Relaxed structures: In0.4375Ga0.5625As/In0.125Al0.75Ga0.125As on In0.125Al0.875As(001)

Each layer is strained to the substrate's lattice, and an alloy is one quasirandom cell.

Bulk In0.4375Ga0.5625As, strained in its (001) plane (16 As, 9 Ga and 7 In atoms), relaxed in r2SCAN+rVV10:
32
Lattice="8.0865 0 0 0 8.0865 0 0 0 11.9218" pbc="T T T"
Ga 4.081 4.075 0.81
In 8.049 4.082 0.794
Ga 4.084 8.047 0.816
In 8.052 8.045 0.792
As 2.121 4.148 2.238
As 2.111 7.981 2.26
As 5.98 -0.001 2.374
As 5.963 4.043 2.352
Ga 2.074 6.05 3.744
In 2.067 2.035 3.752
Ga 6.01 2.036 3.764
Ga 6.018 6.05 3.754
As 0.002 5.983 5.081
As 7.98 2.115 5.191
As 4.046 6.064 5.212
As 4.144 2.016 5.322
Ga 8.044 4.086 6.636
Ga 4.071 4.075 6.652
Ga 4.082 8.049 6.66
In 8.05 8.056 6.657
As 2.024 4.044 7.986
As 2.13 0.003 8.081
As 6.045 4.148 8.106
As 5.956 7.986 8.2
In 2.092 2.048 9.66
In 6.004 2.046 9.666
In 2.082 6.041 9.655
Ga 6.005 6.045 9.658
As 7.983 6.062 11.05
As 0.008 2.022 11.171
As 4.149 6.048 11.268
As 4.048 2.028 11.39

Bulk In0.125Al0.75Ga0.125As, strained in its (001) plane (12 Al, 16 As, 2 Ga and 2 In atoms), relaxed in r2SCAN+rVV10:
32
Lattice="8.0865 0 0 0 8.0865 0 0 0 11.4223" pbc="T T T"
In 0.022 0.014 0.689
Al 4.024 0.016 0.691
Al 0.017 4.027 0.691
Al 4.026 4.027 0.692
As 5.97 0.092 2.14
As 6.066 3.947 2.056
As 2.02 4.043 2.143
As 2.121 8.084 2.228
Al 2.036 2.036 3.59
Ga 6.052 2.037 3.594
Al 2.035 6.05 3.595
In 6.051 6.044 3.596
As 0.002 2.025 4.999
As 4.041 2.035 5.021
As 0.094 6.062 5.081
As 3.944 6.058 5.106
Ga 0.012 0.016 6.449
Al 4.032 0.019 6.448
Al 0.012 4.028 6.449
Al 4.032 4.03 6.447
As 6.054 4.044 7.831
As 2.026 0.011 7.877
As 6.062 0 7.856
As 2.034 4.031 7.851
Al 2.035 2.035 9.256
Al 6.048 2.036 9.253
Al 2.037 6.049 9.26
Al 6.05 6.051 9.258
As 0.008 2.12 10.598
As 0 5.967 10.623
As 4.03 2.021 10.683
As 4.044 6.066 10.708

A superlattice of the two layers (17 Al, 48 As, 17 Ga and 14 In atoms), relaxed in r2SCAN:
96
Lattice="8.0865 0 0 0 8.0865 0 0 0 35.0161" pbc="T T T"
Ga 4.039 0.007 0.83
In 8.077 0.013 0.802
Ga 4.04 4.04 0.824
In 8.077 4.031 0.806
As 5.973 0.011 2.347
As 5.96 4.04 2.326
As 2.115 4.101 2.291
As 2.102 8.029 2.311
Ga 2.069 6.052 3.739
Ga 6.016 6.055 3.732
In 2.061 2.035 3.841
Ga 6.006 2.04 3.756
As 8.081 5.989 5.078
As 7.952 2.116 5.22
As 4.049 6.066 5.206
As 4.166 2.02 5.349
Ga 8.034 4.096 6.643
Ga 4.074 4.085 6.663
Ga 4.087 8.045 6.67
In 8.044 8.052 6.672
As 2.02 4.05 7.991
As 2.131 0.004 8.088
As 6.043 4.155 8.119
As 5.954 7.987 8.215
In 2.094 2.053 9.669
In 6.009 2.05 9.677
In 2.081 6.044 9.666
Ga 6.006 6.048 9.665
As 7.979 6.062 11.057
As 0.01 2.023 11.189
As 4.154 6.049 11.269
As 4.052 2.029 11.402
Ga 4.089 4.083 12.737
In 8.039 4.089 12.73
Ga 4.09 8.04 12.743
In 8.043 8.039 12.726
As 2.125 4.175 14.15
As 2.115 7.952 14.172
As 5.957 4.047 14.298
As 5.974 8.079 14.318
In 2.074 2.032 15.597
Ga 5.999 2.032 15.706
Ga 2.082 6.049 15.694
Ga 6.01 6.05 15.716
As 0.009 5.967 17.032
As 8.022 2.117 17.058
As 4.09 2.017 17.23
As 4.04 6.062 17.203
Al 0.005 4.037 18.548
In 0.014 8.086 18.549
Al 4.034 0.001 18.61
Al 4.035 4.035 18.607
As 5.986 0.076 20.039
As 2.005 4.041 20.017
As 6.079 3.962 19.951
As 2.105 8.083 20.107
Al 2.03 2.035 21.467
Ga 6.06 2.035 21.473
Al 2.03 6.047 21.473
In 6.058 6.041 21.505
As 0.005 2.025 22.881
As 4.04 2.034 22.895
As 0.104 6.058 22.972
As 3.937 6.055 22.989
Ga 0.016 0.016 24.327
Al 4.031 0.018 24.326
Al 0.016 4.025 24.33
Al 4.032 4.025 24.327
As 2.032 4.028 25.73
As 6.059 4.042 25.707
As 6.067 8.085 25.729
As 2.025 0.01 25.753
Al 2.03 2.033 27.128
Al 6.059 2.034 27.125
Al 2.033 6.048 27.133
Al 6.06 6.05 27.131
As 4.032 2.019 28.531
As 0.013 2.115 28.485
As 0.004 5.968 28.513
As 4.047 6.065 28.56
In 0.033 0.014 30.013
Al 4.027 0.018 29.953
Al 0.026 4.023 30.001
Al 4.029 4.024 29.951
As 6.045 3.939 31.33
As 5.947 0.101 31.42
As 2.057 4.042 31.43
As 2.162 8.085 31.523
Al 2.073 2.039 32.882
Ga 6 2.04 32.882
Al 2.09 6.045 32.887
In 6.008 6.041 32.854
As 8.08 2.024 34.174
As 0.091 6.064 34.239
As 4.034 2.036 34.399
As 3.97 6.056 34.46
